Relaxed crystal structures

Y5SnTe5 (C2/m), relaxed in r2SCAN+rVV10:
{"group": "C2/m", "cell": {"a": 13.737, "b": 6.152, "c": 8.669, "beta": 108.42}, "sites": [["Y", "2a", 0, 0, 0], ["Y", "4i", 0.3382, 0, 0.168], ["Y", "4i", 0.3381, 0, 0.6703], ["Sn", "2b", 0, 0.5, 0], ["Te", "2d", 0, 0.5, 0.5], ["Te", "4i", 0.1663, 0, 0.8298], ["Te", "4i", 0.1671, 0, 0.3368]]}

Y30Sn6Te30S (P1), no spin, relaxed in r2SCAN+rVV10:
{"group": "P1", "cell": {"a": 13.076, "b": 13.021, "c": 13.784, "alpha": 71.33, "beta": 71.28, "gamma": 89.95}, "sites": [["Y", "1a", 0, 0, 0], ["Y", "1a", 0.3336, 0.6672, 0.0003], ["Y", "1a", 0.6645, 0.3316, 0.0032], ["Y", "1a", 0.491, 0.4894, 0.5206], ["Y", "1a", 0.8303, 0.1636, 0.5045], ["Y", "1a", 0.1669, 0.8323, 0.5024], ["Y", "1a", 0.0821, 0.0809, 0.2612], ["Y", "1a", 0.4141, 0.7476, 0.2622], ["Y", "1a", 0.7467, 0.4154, 0.2594], ["Y", "1a", 0.58, 0.5796, 0.7535], ["Y", "1a", 0.9187, 0.2535, 0.7539], ["Y", "1a", 0.2688, 0.94, 0.7541], ["Y", "1a", 0.9125, 0.9073, 0.7504], ["Y", "1a", 0.2565, 0.5688, 0.7507], ["Y", "1a", 0.5591, 0.2373, 0.7503], ["Y", "1a", 0.4159, 0.4146, 0.2414], ["Y", "1a", 0.7483, 0.0832, 0.2434], ["Y", "1a", 0.0829, 0.7496, 0.2454], ["Y", "1a", 0.3395, 0.3392, 0.9887], ["Y", "1a", 0.6679, 0.0002, 0.0051], ["Y", "1a", 0.004, 0.6691, 0.0022], ["Y", "1a", 0.8325, 0.8323, 0.5063], ["Y", "1a", 0.1665, 0.5005, 0.505], ["Y", "1a", 0.4893, 0.1587, 0.5349], ["Y", "1a", 0.6622, 0.6626, 1.0022], ["Y", "1a", 0.996, 0.3309, 0.9999], ["Y", "1a", 0.3402, 0.0103, 0.9699], ["Y", "1a", 0.1642, 0.1651, 0.4935], ["Y", "1a", 0.4973, 0.8296, 0.4988], ["Y", "1a", 0.8287, 0.4958, 0.5001], ["Sn", "1a", 0.168, 0.8351, -0.0004], ["Sn", "1a", 0.4999, 0.4998, -0.0015], ["Sn", "1a", 0.8328, 0.1669, -0.0004], ["Sn", "1a", 0.6634, 0.3304, 0.5053], ["Sn", "1a", -0.0027, -0.0038, 0.5048], ["Sn", "1a", 0.3311, 0.6625, 0.5063], ["Te", "1a", 0.3263, 0.1826, 0.7514], ["Te", "1a", 0.504, 0.9966, 0.7526], ["Te", "1a", 0.7459, 0.7453, 0.7536], ["Te", "1a", 0.0821, 0.4169, 0.7524], ["Te", "1a", 0.9159, 0.582, 0.2515], ["Te", "1a", 0.2504, 0.2505, 0.2448], ["Te", "1a", 0.5816, 0.9155, 0.252], ["S", "1a", 0.4273, 0.4333, 0.7545], ["Te", "1a", 0.7556, 0.0858, 0.7547], ["Te", "1a", 0.0957, 0.7546, 0.7525], ["Te", "1a", 0.9143, 0.9139, 0.253], ["Te", "1a", 0.2474, 0.5813, 0.2525], ["Te", "1a", 0.5793, 0.2461, 0.2592], ["Te", "1a", 0.5796, 0.5795, 0.2576], ["Te", "1a", 0.9151, 0.2499, 0.2522], ["Te", "1a", 0.2514, 0.9178, 0.2458], ["Te", "1a", 0.0747, 0.079, 0.7476], ["Te", "1a", 0.413, 0.7435, 0.7496], ["Te", "1a", 0.7408, 0.4083, 0.7516], ["Te", "1a", 0.1597, 0.166, 0.0136], ["Te", "1a", 0.4986, 0.8287, 0.0133], ["Te", "1a", 0.8333, 0.5008, 1.0032], ["Te", "1a", 0.6661, 0.6656, 0.499], ["Te", "1a", 0.0002, 0.3345, 0.499], ["Te", "1a", 0.3358, 0.0027, 0.501], ["Te", "1a", 0.8306, 0.829, 0.0048], ["Te", "1a", 0.165, 0.4959, 0.004], ["Te", "1a", 0.4955, 0.1636, 0.0028], ["Te", "1a", 0.3306, 0.3357, 0.4891], ["Te", "1a", 0.6684, -0.0018, 0.4922], ["Te", "1a", 0.9973, 0.664, 0.5018]]}
